Relaxed structures: P42/mnm SnO2(100) on P3121 Se(10-10)

7 cells of SnO2(100) on 5 of Se(10-10), with [02-1] along [2-423]; the film is strained by +2.3% and −0.5% in the plane and −0.9% along its normal. The learned potential PET-MAD placed the film on the substrate, for up to three pairs of terminations. DFT then relaxed up to 6 Å on each side of the interface, with the rest of the substrate held and the rest of the film rigid, and the same atoms of each slab alone.

The interface (112 O, 90 Se and 56 Sn atoms), relaxed in r2SCAN+rVV10:
258
Lattice="-8.6239 5.0312 0 -4.312 -10.0624 0 0 0 56" pbc="T T F"
Se -10.334 -5.137 7.399
Se -6.022 -5.137 7.399
Se -10.334 -0.106 7.399
Se -6.022 -0.106 7.399
Se -1.71 -0.106 7.399
Se -11.751 -3.433 8.178
Se -7.439 -3.433 8.178
Se -3.127 -3.433 8.178
Se -7.439 1.598 8.178
Se -3.128 1.598 8.178
Se -6.005 -6.803 9.094
Se -10.316 -1.772 9.094
Se -6.004 -1.772 9.094
Se -1.692 -1.772 9.094
Se -6.005 3.26 9.094
Se -12.48 -5.044 11.278
Se -8.168 -5.044 11.278
Se -3.856 -5.044 11.278
Se -8.168 -0.013 11.278
Se -3.856 -0.013 11.278
Se -5.294 -8.385 12.123
Se -9.606 -3.354 12.123
Se -5.294 -3.354 12.123
Se -9.606 1.677 12.123
Se -5.294 1.677 12.123
Se -8.133 -6.708 12.974
Se -3.821 -6.708 12.974
Se -8.133 -1.677 12.974
Se -3.821 -1.677 12.974
Se -8.133 3.354 12.974
Se -10.289 -5.031 15.006
Se -5.977 -5.031 15.006
Se -10.289 0 15.006
Se -5.977 0 15.006
Se -1.665 0 15.006
Se -11.762 -3.354 15.857
Se -7.45 -3.354 15.857
Se -3.138 -3.354 15.857
Se -7.45 1.677 15.857
Se -3.138 1.677 15.857
Se -5.977 -6.708 16.708
Se -10.289 -1.677 16.708
Se -5.977 -1.677 16.708
Se -1.665 -1.677 16.708
Se -5.977 3.354 16.708
Se -12.445 -5.031 18.741
Se -8.133 -5.031 18.741
Se -3.821 -5.031 18.741
Se -8.133 0 18.741
Se -3.821 0 18.741
Se -5.294 -8.385 19.591
Se -9.606 -3.354 19.591
Se -5.294 -3.354 19.591
Se -9.606 1.677 19.591
Se -5.294 1.677 19.591
Se -8.133 -6.708 20.442
Se -3.821 -6.708 20.442
Se -8.133 -1.677 20.442
Se -3.821 -1.677 20.442
Se -8.133 3.354 20.442
Se -10.289 -5.031 22.475
Se -5.977 -5.031 22.475
Se -10.289 0 22.475
Se -5.977 0 22.475
Se -1.665 0 22.475
Se -3.151 -3.334 23.249
Se -11.771 -3.353 23.329
Se -3.157 1.663 23.309
Se -7.433 -3.363 23.377
Se -7.43 1.669 23.393
Se -6.037 -6.699 24.184
Se -10.356 -1.653 24.206
Se -5.99 -1.663 24.183
Se -1.724 -1.657 24.179
Se -5.964 3.359 24.182
Se -4.013 -4.907 26.022
Se -12.502 -5.052 26.21
Se -4.212 0.204 26.577
Se -8.132 -0.055 26.705
Se -5.418 -8.375 26.851
Se -8.333 -4.977 26.851
Se -9.759 1.647 27.006
Se -5.275 -3.302 27.265
Se -9.823 -3.298 27.556
Se -4.102 -6.61 27.686
Se -3.581 -1.716 27.829
Se -5.392 1.767 27.856
Se -8.544 3.458 27.979
Se -7.937 -6.734 28.442
Se -8.332 -1.615 28.476
O -4.985 -7.65 30.035
O -2.62 -5.451 30.038
O -3.172 0.393 30.04
O -8.669 1.707 29.997
O -10.683 -6.115 30.08
O -8.1 -3.906 30.075
O -5.742 -1.769 30.107
Sn -8.921 -5.569 30.944
Sn -4.01 -1.21 30.972
Sn -9.521 0.132 30.954
Sn -5.822 -9.177 31.055
Sn -3.366 -7.02 31.066
Sn -6.441 -3.399 31.078
Sn -7.059 2.319 31.055
O -6.958 -5.332 31.836
O -4.479 -3.17 31.818
O -2.04 -1.031 31.823
O -5.112 2.567 31.832
O -3.885 -8.924 31.894
O -10.044 -1.757 31.852
O -7.589 0.414 31.868
O -6.699 -8.137 32.534
O -4.251 -5.991 32.536
O -9.774 -4.568 32.508
O -1.765 -3.848 32.48
O -4.853 -0.236 32.525
O -7.947 3.341 32.538
O -7.316 -2.401 32.577
Sn -6.114 -6.327 33.401
Sn -11.634 -4.921 33.398
Sn -3.624 -4.184 33.371
Sn -9.183 -2.762 33.398
Sn -1.181 -2.042 33.382
Sn -6.723 -0.586 33.406
Sn -4.254 1.568 33.387
O -7.951 -6.713 34.284
O -5.48 -4.539 34.268
O -11.021 -3.13 34.288
O -3.017 -2.406 34.273
O -8.566 -0.972 34.294
O -0.559 -0.251 34.279
O -6.096 1.2 34.281
O -5.171 -7.432 34.841
O -10.708 -6.006 34.842
O -2.704 -5.282 34.83
O -8.247 -3.853 34.843
O -5.782 -1.682 34.846
O -3.32 0.467 34.836
O -8.865 1.901 34.835
Sn -3.333 -7.057 35.737
Sn -8.877 -5.62 35.737
Sn -6.413 -3.464 35.737
Sn -3.949 -1.307 35.737
Sn -9.493 0.13 35.737
Sn -1.485 0.849 35.737
Sn -7.029 2.286 35.737
O -3.972 -8.828 36.654
O -7.052 -5.234 36.654
O -4.588 -3.078 36.654
O -10.132 -1.64 36.654
O -2.124 -0.921 36.654
O -7.668 0.516 36.654
O -5.204 2.672 36.654
O -6.745 -8.111 37.175
O -4.281 -5.955 37.175
O -9.825 -4.517 37.175
O -1.817 -3.798 37.175
O -7.361 -2.361 37.175
O -4.897 -0.205 37.175
O -7.977 3.389 37.175
Sn -6.106 -6.34 38.092
Sn -11.65 -4.902 38.092
Sn -3.642 -4.184 38.092
Sn -9.186 -2.746 38.092
Sn -1.178 -2.027 38.092
Sn -6.722 -0.59 38.092
Sn -4.258 1.566 38.092
O -7.932 -6.727 39.009
O -5.468 -4.571 39.009
O -11.012 -3.133 39.009
O -3.004 -2.414 39.009
O -8.548 -0.977 39.009
O -0.54 -0.258 39.009
O -6.084 1.179 39.009
O -5.159 -7.444 39.531
O -10.702 -6.007 39.531
O -2.694 -5.288 39.531
O -8.238 -3.851 39.531
O -5.774 -1.694 39.531
O -3.31 0.462 39.531
O -8.854 1.899 39.531
Sn -3.333 -7.057 40.447
Sn -8.877 -5.62 40.447
Sn -6.413 -3.464 40.447
Sn -3.949 -1.307 40.447
Sn -9.493 0.13 40.447
Sn -1.485 0.849 40.447
Sn -7.029 2.286 40.447
O -3.972 -8.828 41.364
O -7.052 -5.234 41.364
O -4.588 -3.078 41.364
O -10.132 -1.64 41.364
O -2.124 -0.921 41.364
O -7.668 0.516 41.364
O -5.204 2.672 41.364
O -6.745 -8.111 41.886
O -4.281 -5.955 41.886
O -9.825 -4.517 41.886
O -1.817 -3.798 41.886
O -7.361 -2.361 41.886
O -4.897 -0.205 41.886
O -7.977 3.389 41.886
Sn -6.106 -6.34 42.802
Sn -11.65 -4.902 42.802
Sn -3.642 -4.184 42.802
Sn -9.186 -2.746 42.802
Sn -1.178 -2.027 42.802
Sn -6.722 -0.59 42.802
Sn -4.258 1.566 42.802
O -7.935 -6.729 43.708
O -5.471 -4.573 43.708
O -11.014 -3.135 43.708
O -3.007 -2.417 43.708
O -8.551 -0.979 43.708
O -0.543 -0.26 43.708
O -6.087 1.177 43.708
O -5.166 -7.445 44.246
O -10.71 -6.008 44.246
O -2.702 -5.289 44.246
O -8.246 -3.852 44.246
O -5.782 -1.695 44.246
O -3.318 0.461 44.246
O -8.862 1.898 44.246
Sn -3.331 -7.062 45.15
Sn -8.875 -5.625 45.15
Sn -6.411 -3.468 45.15
Sn -3.947 -1.312 45.15
Sn -9.491 0.125 45.15
Sn -1.483 0.844 45.15
Sn -7.027 2.282 45.15
O -3.944 -8.857 46.035
O -7.024 -5.263 46.035
O -4.56 -3.107 46.035
O -10.104 -1.67 46.035
O -2.096 -0.951 46.035
O -7.64 0.487 46.035
O -5.176 2.643 46.035
O -6.667 -8.201 46.672
O -4.203 -6.044 46.672
O -9.747 -4.607 46.672
O -1.739 -3.888 46.672
O -7.283 -2.451 46.672
O -4.819 -0.294 46.672
O -7.899 3.299 46.672
Sn -6.144 -6.291 47.538
Sn -11.688 -4.854 47.538
Sn -3.68 -4.135 47.538
Sn -9.224 -2.697 47.538
Sn -1.216 -1.978 47.538
Sn -6.76 -0.541 47.538
Sn -4.296 1.615 47.538
O -7.76 -6.926 48.557
O -5.296 -4.77 48.557
O -10.84 -3.333 48.557
O -2.832 -2.614 48.557
O -8.376 -1.176 48.557
O -0.368 -0.457 48.557
O -5.912 0.98 48.557

The strained slab of P42/mnm SnO2(100) alone (112 O and 56 Sn atoms), relaxed in r2SCAN+rVV10:
168
Lattice="-8.6239 5.0312 0 -4.312 -10.0624 0 0 0 32" pbc="T T F"
O -5.009 -7.611 6.726
O -10.553 -6.173 6.726
O -2.545 -5.455 6.726
O -8.089 -4.017 6.726
O -5.625 -1.861 6.726
O -3.161 0.295 6.726
O -8.705 1.733 6.726
Sn -5.849 -9.142 7.739
Sn -3.385 -6.986 7.739
Sn -8.929 -5.548 7.739
Sn -6.465 -3.392 7.739
Sn -4.001 -1.236 7.739
Sn -9.545 0.202 7.739
Sn -7.081 2.358 7.739
O -3.904 -8.9 8.601
O -6.984 -5.307 8.601
O -4.52 -3.15 8.601
O -10.064 -1.713 8.601
O -2.056 -0.994 8.601
O -7.6 0.444 8.601
O -5.136 2.6 8.601
O -6.725 -8.121 9.24
O -4.261 -5.964 9.24
O -9.805 -4.527 9.24
O -1.796 -3.808 9.24
O -7.341 -2.371 9.24
O -4.877 -0.215 9.24
O -7.957 3.379 9.24
Sn -6.116 -6.323 10.125
Sn -11.66 -4.886 10.125
Sn -3.652 -4.167 10.125
Sn -9.196 -2.729 10.125
Sn -1.188 -2.011 10.125
Sn -6.732 -0.573 10.125
Sn -4.268 1.583 10.125
O -7.951 -6.704 11.026
O -5.486 -4.548 11.026
O -11.031 -3.11 11.026
O -3.023 -2.392 11.026
O -8.567 -0.954 11.026
O -0.559 -0.236 11.026
O -6.103 1.202 11.027
O -5.175 -7.427 11.563
O -10.719 -5.989 11.563
O -2.711 -5.271 11.563
O -8.255 -3.833 11.563
O -5.791 -1.676 11.563
O -3.327 0.48 11.563
O -8.871 1.917 11.563
Sn -3.346 -7.04 12.469
Sn -8.889 -5.602 12.469
Sn -6.425 -3.446 12.469
Sn -3.962 -1.29 12.469
Sn -9.505 0.148 12.469
Sn -1.498 0.867 12.469
Sn -7.041 2.304 12.469
O -3.984 -8.81 13.386
O -7.064 -5.216 13.386
O -4.6 -3.06 13.386
O -10.144 -1.623 13.386
O -2.136 -0.904 13.386
O -7.68 0.534 13.386
O -5.216 2.69 13.386
O -6.757 -8.093 13.907
O -4.293 -5.937 13.907
O -9.837 -4.5 13.907
O -1.829 -3.781 13.907
O -7.373 -2.343 13.907
O -4.909 -0.187 13.907
O -7.989 3.407 13.907
Sn -6.118 -6.322 14.824
Sn -11.662 -4.885 14.824
Sn -3.654 -4.166 14.824
Sn -9.198 -2.728 14.824
Sn -1.19 -2.01 14.824
Sn -6.734 -0.572 14.824
Sn -4.27 1.584 14.824
O -7.944 -6.709 15.741
O -5.48 -4.553 15.741
O -11.024 -3.116 15.741
O -3.016 -2.397 15.741
O -8.56 -0.959 15.741
O -0.552 -0.241 15.741
O -6.096 1.197 15.741
O -5.171 -7.427 16.263
O -10.715 -5.989 16.263
O -2.707 -5.271 16.263
O -8.251 -3.833 16.263
O -5.787 -1.677 16.263
O -3.323 0.479 16.263
O -8.867 1.917 16.263
Sn -3.346 -7.04 17.179
Sn -8.889 -5.602 17.179
Sn -6.425 -3.446 17.179
Sn -3.962 -1.29 17.179
Sn -9.505 0.148 17.179
Sn -1.498 0.867 17.179
Sn -7.041 2.304 17.179
O -3.984 -8.81 18.096
O -7.064 -5.216 18.096
O -4.6 -3.06 18.096
O -10.144 -1.623 18.096
O -2.136 -0.904 18.096
O -7.68 0.534 18.096
O -5.216 2.69 18.096
O -6.757 -8.093 18.617
O -4.293 -5.937 18.617
O -9.837 -4.5 18.617
O -1.829 -3.781 18.617
O -7.373 -2.343 18.617
O -4.909 -0.187 18.617
O -7.989 3.407 18.617
Sn -6.118 -6.322 19.534
Sn -11.662 -4.885 19.534
Sn -3.654 -4.166 19.534
Sn -9.198 -2.728 19.534
Sn -1.19 -2.01 19.534
Sn -6.734 -0.572 19.534
Sn -4.27 1.584 19.534
O -7.947 -6.712 20.44
O -5.483 -4.555 20.44
O -11.027 -3.118 20.44
O -3.019 -2.399 20.44
O -8.563 -0.962 20.44
O -0.555 -0.243 20.44
O -6.099 1.195 20.44
O -5.178 -7.428 20.978
O -10.722 -5.99 20.978
O -2.714 -5.271 20.978
O -8.258 -3.834 20.978
O -5.794 -1.678 20.978
O -3.33 0.478 20.978
O -8.874 1.916 20.978
Sn -3.344 -7.044 21.882
Sn -8.887 -5.607 21.882
Sn -6.423 -3.451 21.882
Sn -3.959 -1.295 21.882
Sn -9.504 0.143 21.882
Sn -1.495 0.862 21.882
Sn -7.039 2.299 21.882
O -3.956 -8.839 22.767
O -7.036 -5.246 22.767
O -4.572 -3.09 22.767
O -10.116 -1.652 22.767
O -2.108 -0.933 22.767
O -7.652 0.504 22.767
O -5.188 2.66 22.767
O -6.679 -8.183 23.404
O -4.215 -6.027 23.404
O -9.759 -4.589 23.404
O -1.751 -3.87 23.404
O -7.295 -2.433 23.404
O -4.831 -0.277 23.404
O -7.911 3.317 23.404
Sn -6.157 -6.273 24.27
Sn -11.7 -4.836 24.27
Sn -3.693 -4.117 24.27
Sn -9.237 -2.68 24.27
Sn -1.229 -1.961 24.27
Sn -6.773 -0.523 24.27
Sn -4.309 1.633 24.27
O -7.773 -6.909 25.289
O -5.309 -4.752 25.289
O -10.853 -3.315 25.289
O -2.845 -2.596 25.289
O -8.389 -1.159 25.289
O -0.381 -0.44 25.289
O -5.925 0.998 25.289
